Relaxed structures from a DFT study of the reaction MoCp(CO)2(NO)* → Mo(cyclo[CCHCHCHCH])(CO)2(NO)* + H* on Mo(110) precovered with 1.7 (Cp) per nm²

They can include metastable forms and reference structures, such as a clean host or a free molecule. Learned potentials proposed many of the starting structures, and made any amorphous part.

A slab (C15H15Mo100), relaxed in rev-vdW-DF2 with the first 50 atoms held:
130
Lattice="13.6343 0 0 -4.5448 12.8545 0 0 0 25" pbc="T T F"
Mo 0 0 6
Mo 2.727 0 6
Mo 5.454 0 6
Mo 8.181 0 6
Mo 10.907 0 6
Mo -0.909 2.571 6
Mo 1.818 2.571 6
Mo 4.545 2.571 6
Mo 7.272 2.571 6
Mo 9.998 2.571 6
Mo -1.818 5.142 6
Mo 0.909 5.142 6
Mo 3.636 5.142 6
Mo 6.363 5.142 6
Mo 9.089 5.142 6
Mo -2.727 7.713 6
Mo 0 7.713 6
Mo 2.727 7.713 6
Mo 5.454 7.713 6
Mo 8.181 7.713 6
Mo -3.636 10.284 6
Mo -0.909 10.284 6
Mo 1.818 10.284 6
Mo 4.545 10.284 6
Mo 7.272 10.284 6
Mo 0.909 1.286 8.226
Mo 3.636 1.286 8.226
Mo 6.363 1.286 8.226
Mo 9.089 1.286 8.226
Mo 11.816 1.286 8.226
Mo 0 3.856 8.226
Mo 2.727 3.856 8.226
Mo 5.454 3.856 8.226
Mo 8.181 3.856 8.226
Mo 10.907 3.856 8.226
Mo -0.909 6.427 8.226
Mo 1.818 6.427 8.226
Mo 4.545 6.427 8.226
Mo 7.272 6.427 8.226
Mo 9.999 6.427 8.226
Mo -1.818 8.998 8.226
Mo 0.909 8.998 8.226
Mo 3.636 8.998 8.226
Mo 6.363 8.998 8.226
Mo 9.089 8.998 8.226
Mo -2.727 11.569 8.226
Mo 0 11.569 8.226
Mo 2.727 11.569 8.226
Mo 5.454 11.569 8.226
Mo 8.181 11.569 8.226
Mo 2.74 0.002 10.416
Mo 4.554 2.583 10.44
Mo 12.72 2.581 10.444
Mo -1.807 5.139 10.449
Mo 6.374 5.162 10.424
Mo -0.017 7.703 10.443
Mo 8.173 7.701 10.44
Mo -3.626 10.295 10.442
Mo 1.844 10.281 10.444
Mo 4.54 10.307 10.434
Mo 0.001 0.009 10.461
Mo 5.447 0.008 10.472
Mo 8.165 0.017 10.452
Mo 1.83 2.56 10.481
Mo 7.28 2.578 10.451
Mo 10.005 2.554 10.454
Mo 0.934 5.129 10.472
Mo 9.1 5.13 10.472
Mo 3.639 5.151 10.456
Mo 2.705 7.721 10.473
Mo 5.424 7.729 10.48
Mo 10.891 7.719 10.466
Mo -0.89 10.283 10.457
Mo 7.283 10.27 10.469
Mo 6.373 12.842 10.467
Mo 0.847 1.298 12.552
Mo 9.068 1.278 12.594
Mo 11.808 1.286 12.601
Mo 5.444 3.839 12.604
Mo 8.214 3.831 12.579
Mo 10.916 3.818 12.618
Mo -0.011 3.856 12.588
Mo -0.945 6.394 12.557
Mo 1.856 6.417 12.626
Mo 4.55 6.415 12.571
Mo 7.268 6.397 12.562
Mo 10.007 6.369 12.568
Mo 6.331 9.001 12.568
Mo -2.745 11.531 12.577
Mo 0.034 11.534 12.557
Mo 2.704 11.507 12.636
Mo 5.484 11.554 12.561
Mo 3.622 1.238 12.681
Mo 6.372 1.318 12.687
Mo 2.773 3.848 12.714
Mo 0.841 8.944 12.659
Mo -1.87 9.004 12.679
Mo 9.054 8.95 12.71
Mo 8.224 11.567 12.708
Mo 3.681 9.027 12.773
C 5.572 2.746 14.642
C 4.316 3.578 14.644
C -2.585 10.432 14.639
C 1.367 10.488 14.557
C -3.807 11.312 14.641
C 5.135 1.335 14.737
C 3.184 2.625 14.748
C 1.927 8.207 14.741
C 2.884 10.371 14.653
C -3.074 9.037 14.757
C 0.817 9.14 14.814
C 8.662 10.398 14.753
C 3.699 1.282 14.914
C 3.198 8.939 14.875
C 9.127 9.044 14.947
H 1.828 7.172 15.104
H 0.855 11.327 15.055
H 5.783 0.565 15.169
H 2.216 2.905 15.175
H 6.422 3.084 15.242
H 4.305 4.492 15.244
H -2.47 8.225 15.172
H -1.722 10.748 15.234
H 7.699 10.719 15.164
H 3.467 11.111 15.215
H -3.789 12.226 15.243
H 3.165 0.479 15.422
H 8.563 8.256 15.442
H -0.087 8.959 15.398
H 3.977 8.614 15.566
